Computed properties of FrNa2Ag3Sb2 (R-3m)

FrNa2Ag3Sb2 was built from FrRb2Ag3Sb2 (R-3m; itself a constructed crystal) by replacing Rb by Na.

Structure relaxed by PBEsol in the program VASP. Relaxed separately: the hybrid HSE06 (VASP), the machine-learned potential PET-MAD-S 1.6 and r2SCAN (VASP).

Computing times, on virtual CPUs of a shared AMD EPYC server
Method | k-points | One run
PBEsol (VASP) | 5×5×5 | 1.7 min on 1 CPU
r2SCAN (VASP) | 5×5×5 | 2.9 min on 2 CPUs
DD-PBE0 (VASP) | 3×3×3 | 2.9 min on 8 CPUs
HSE06 (VASP) | 3×3×3 | 4 min on 16 CPUs
PET-MAD-S 1.6 | n/a | under 1 s on 1 CPU
One run is the wall time to compute the 8-atom cell from scratch, at fixed geometry with those k-points, plus any analysis of its bands, orbitals and charges, which differs between methods. One run of DD-PBE0 (VASP) leaves out the run for its permittivity. Semilocal runs correct the energies, forces and stresses of HSE06 (VASP) for a coarse k-mesh, and a single run's time leaves them out.

Spin-orbit coupling is left out of the properties listed below, though the crystal holds Sb. The HSE06 k-mesh is coarse, which can put its gap about 0.05 eV off.

data_FrNa2Ag3Sb2
_symmetry_space_group_name_H-M 'R-3m'
_symmetry_Int_Tables_number 166
_cell_length_a 5.8
_cell_length_b 5.8
_cell_length_c 24.289
_cell_angle_alpha 90
_cell_angle_beta 90
_cell_angle_gamma 120
loop_
_atom_site_label
_atom_site_fract_x
_atom_site_fract_y
_atom_site_fract_z
Na1 0 0 0.4276
Ag1 0 0.5 0.5
Sb1 0 0 0.2544
Fr1 0 0 0

Property | Method and value
Band gap (eV) | PBEsol gives 0.42, HSE06 gives 1.17, r2SCAN gives 0.88
Formation energy (eV/atom) | PBEsol gives −0.261, HSE06 gives −0.348, PET-MAD-S 1.6 gives −0.339, r2SCAN gives −0.366
Volume per atom (Å³) | PBEsol gives 29.48, HSE06 gives 32.36, PET-MAD-S 1.6 gives 31.82, r2SCAN gives 31.91
Bulk modulus (GPa) | PBEsol gives 14, PET-MAD-S 1.6 gives 19
Harmonic-mean electron mass (m_e) | PBEsol gives 0.097, r2SCAN gives 0.170
Harmonic-mean hole mass (m_e) | PBEsol gives 0.15, r2SCAN gives 0.25

In PBEsol the gap is direct; the valence edge is mainly Ag d and Sb p; the conduction edge is mainly Ag p.

At 0 K, PBEsol finds no imaginary vibration at the zone centre.